Relaxed structures: Pnnm FeAs2(101) on I4mm Pb2ZrTiO6(110) [perovskite (100)]

1 cell of FeAs2(101) on 1 of Pb2ZrTiO6(110), with [010] along [1-11]; the film is strained by −1.7% and −4.7% in the plane and +0.9% along its normal. The learned potential PET-MAD placed the film on the substrate, for up to three pairs of terminations. DFT then relaxed up to 6 Å on each side of the interface, with the rest of the substrate held and the rest of the film rigid, and the same atoms of each slab alone.

The interface (36 As, 18 Fe, 30 O, 10 Pb, 5 Ti and 5 Zr atoms), relaxed in r2SCAN+rVV10:
104
Lattice="5.7721 0 0 -0.1768 5.7694 0 0 0 56" pbc="T T F"
Pb 1.295 1.424 7.496
O 4.802 1.561 7.467
O 1.714 3.699 7.597
Pb 4.099 3.858 7.566
Ti 1.473 4.09 9.418
O -0.028 5.157 9.358
O 2.815 5.531 9.386
Zr 4.496 1.129 9.462
O 3.434 2.858 9.517
O 0.628 2.261 9.562
O 1.745 3.916 11.43
Pb 4.185 4.093 11.522
O 4.719 1.111 11.55
Pb 1.432 1.33 11.575
Ti 4.495 1.239 13.508
O 0.276 2.449 13.508
O 3.178 2.515 13.508
Zr 1.508 4.136 13.508
O 3.156 5.418 13.508
O 0.105 5.496 13.508
O 4.691 1.049 15.459
Pb 1.448 1.395 15.517
Pb 4.246 4.279 15.517
O 1.716 3.934 15.576
Zr 4.482 1.251 17.527
O 0.358 2.534 17.527
O 3.08 2.611 17.527
Ti 1.52 4.124 17.527
O 3.074 5.334 17.527
O 0.204 5.4 17.527
Pb 1.448 1.395 19.536
O 1.716 3.934 19.477
Pb 4.246 4.279 19.536
O 4.691 1.049 19.595
O 0.253 2.473 21.498
Zr 1.515 4.094 21.536
O 0.158 5.528 21.535
Ti 4.501 1.233 21.565
O 3.184 2.515 21.602
O 3.184 5.411 21.557
Pb 1.459 1.1 23.504
O 4.757 1.069 23.52
O 1.609 4.15 23.605
Pb 4.281 4.214 23.568
O 2.915 2.541 25.262
Ti 1.636 3.965 25.5
O 3.172 5.31 25.459
Zr 4.467 1.287 25.603
O 0.361 5.707 25.554
O 0.123 2.817 25.717
As 1.117 0.35 27.318
Fe 3.051 5.281 27.415
Fe 0.271 2.428 27.858
As 2.389 3.22 27.89
As 5.137 4.499 28.219
As 3.959 1.487 28.392
As 2.196 4.638 29.949
As 0.98 1.733 30.011
Fe 0.08 3.861 30.391
Fe 3.098 0.989 30.553
As 5.179 0.164 30.939
As 3.802 3.071 30.944
As 2.288 0.207 32.548
As 0.908 3.108 32.542
Fe 3.016 2.311 33.012
Fe 0.039 5.197 33.013
As 5.131 1.526 33.479
As 3.74 4.417 33.476
As 2.247 1.533 35.084
As 0.868 4.434 35.079
Fe 0.175 0.754 35.549
Fe 2.976 3.637 35.549
As 5.09 2.852 36.015
As 3.699 5.743 36.013
As 2.207 2.86 37.621
As 0.827 5.76 37.615
Fe 0.134 2.081 38.086
Fe 2.935 4.963 38.085
As 3.835 1.3 38.549
As 5.049 4.178 38.552
As 0.963 1.317 40.152
As 2.166 4.186 40.157
Fe 3.071 0.52 40.622
Fe 0.094 3.407 40.622
As 3.794 2.626 41.086
As 5.009 5.504 41.088
As 0.923 2.644 42.688
As 2.125 5.512 42.694
Fe 3.031 1.846 43.158
Fe 0.053 4.733 43.159
As 5.145 1.061 43.625
As 3.754 3.952 43.622
As 2.23 1.1 45.245
As 0.873 4.007 45.245
Fe 0.175 0.294 45.663
Fe 2.957 3.177 45.66
As 5.066 2.395 46.132
As 3.69 5.293 46.139
As 2.155 2.519 47.983
As 0.814 5.431 47.966
Fe 0.052 1.714 48.143
Fe 2.948 4.596 48.143
As 4.966 3.741 48.613
As 3.829 0.874 48.651

The strained slab of Pnnm FeAs2(101) alone (36 As and 18 Fe atoms), relaxed in r2SCAN+rVV10:
54
Lattice="5.7721 0 0 -0.1768 5.7694 0 0 0 34.56" pbc="T T F"
As 2.273 3.185 6.563
As 1.091 0.318 6.719
Fe 2.928 5.223 7.213
Fe 0.281 2.346 7.258
As 3.913 1.534 7.438
As 5.084 4.399 7.478
As 1.005 1.632 9.241
As 2.194 4.506 9.201
Fe 3.114 0.855 9.683
Fe 0.112 3.747 9.667
As 5.199 0.038 10.136
As 3.822 2.937 10.125
As 2.304 0.074 11.745
As 0.924 2.975 11.74
Fe 3.032 2.178 12.21
Fe 0.055 5.065 12.21
As 5.147 1.393 12.677
As 3.756 4.284 12.674
As 2.263 1.401 14.282
As 0.884 4.301 14.276
Fe 0.191 0.622 14.747
Fe 2.992 3.504 14.746
As 5.106 2.719 15.213
As 3.715 5.61 15.211
As 2.223 2.727 16.819
As 0.843 5.628 16.813
Fe 0.15 1.948 17.284
Fe 2.951 4.83 17.283
As 3.851 1.167 17.747
As 5.065 4.045 17.75
As 0.979 1.185 19.349
As 2.182 4.053 19.355
Fe 3.087 0.387 19.82
Fe 0.11 3.274 19.82
As 3.81 2.493 20.284
As 5.025 5.372 20.286
As 0.939 2.511 21.886
As 2.141 5.38 21.892
Fe 3.047 1.714 22.356
Fe 0.069 4.601 22.357
As 5.161 0.929 22.823
As 3.77 3.82 22.82
As 2.246 0.968 24.443
As 0.889 3.874 24.443
Fe 0.191 0.161 24.861
Fe 2.973 3.045 24.857
As 5.082 2.263 25.33
As 3.706 5.161 25.337
As 2.171 2.387 27.181
As 0.83 5.298 27.164
Fe 0.068 1.581 27.341
Fe 2.964 4.464 27.341
As 3.845 0.742 27.849
As 4.982 3.608 27.811

The interface (36 As, 18 Fe, 30 O, 10 Pb, 5 Ti and 5 Zr atoms), relaxed in r2SCAN+rVV10:
104
Lattice="5.7721 0 0 -0.1768 5.7694 0 0 0 56" pbc="T T F"
O 0.216 2.483 7.365
Zr 1.514 4.131 7.448
O 0.097 5.491 7.429
O 3.113 5.479 7.373
Ti 4.5 1.241 7.548
O 3.178 2.519 7.452
Pb 1.519 1.359 9.241
Pb 4.305 4.229 9.216
O 4.66 1.079 9.344
O 1.671 3.965 9.396
Zr 4.483 1.246 11.425
O 0.354 2.541 11.414
O 3.076 2.59 11.376
Ti 1.515 4.126 11.416
O 3.079 5.32 11.41
O 0.221 5.396 11.399
O 1.716 3.934 13.341
Pb 1.448 1.395 13.4
Pb 4.246 4.279 13.4
O 4.691 1.049 13.459
Ti 4.495 1.239 15.409
O 0.276 2.449 15.409
O 3.178 2.515 15.409
Zr 1.508 4.136 15.409
O 3.156 5.418 15.409
O 0.105 5.496 15.409
O 4.691 1.049 17.359
Pb 1.448 1.395 17.418
Pb 4.246 4.279 17.418
O 1.716 3.934 17.477
Zr 4.482 1.251 19.428
O 0.358 2.534 19.428
O 3.08 2.611 19.428
Ti 1.52 4.124 19.428
O 3.074 5.334 19.428
O 0.204 5.4 19.428
Pb 4.245 4.23 21.341
O 1.67 3.933 21.387
O 4.788 1.085 21.48
Pb 1.417 1.331 21.455
O 3.221 5.377 23.204
Ti 4.392 1.202 23.432
O 3.074 2.45 23.422
Zr 1.606 4.095 23.473
O 0.343 5.653 23.514
O 0.219 2.526 23.571
O 4.568 0.895 25.288
Pb 1.072 1.241 25.346
Pb 4.476 4.2 25.409
O 1.837 4.138 25.572
As 2.183 4.475 27.422
As 3.642 1.638 27.584
Fe 1.57 0.814 27.955
Fe 4.265 3.687 28.024
As 5.075 5.754 28.306
As 0.604 2.885 28.361
As 2.282 0.114 30.026
As 3.477 2.979 30.044
Fe 1.399 2.207 30.481
Fe 4.212 5.097 30.479
As 5.1 1.421 30.953
As 0.535 4.289 30.953
As 2.218 1.448 32.554
As 3.421 4.317 32.559
Fe 4.326 0.651 33.024
Fe 1.349 3.538 33.024
As 5.05 2.757 33.488
As 0.492 5.636 33.49
As 2.178 2.775 35.09
As 3.381 5.643 35.096
Fe 4.286 1.978 35.56
Fe 1.308 4.864 35.561
As 0.628 1.192 36.027
As 5.009 4.083 36.024
As 3.517 1.2 37.632
As 2.137 4.101 37.627
Fe 1.444 0.421 38.097
Fe 4.245 3.304 38.097
As 0.587 2.519 38.563
As 4.968 5.41 38.561
As 3.476 2.527 40.169
As 2.096 5.427 40.163
Fe 1.404 1.748 40.634
Fe 4.204 4.63 40.633
As 5.104 0.967 41.097
As 0.546 3.845 41.1
As 2.232 0.984 42.7
As 3.435 3.853 42.705
Fe 4.34 0.187 43.17
Fe 1.363 3.074 43.17
As 5.064 2.293 43.634
As 0.506 5.171 43.636
As 2.183 2.347 45.257
As 3.363 5.21 45.257
Fe 4.267 1.518 45.671
Fe 1.308 4.404 45.675
As 0.604 0.736 46.144
As 5 3.634 46.151
As 3.465 0.86 47.995
As 2.124 3.771 47.978
Fe 1.362 0.054 48.155
Fe 4.258 2.937 48.155
As 0.504 2.082 48.625
As 4.962 4.984 48.663
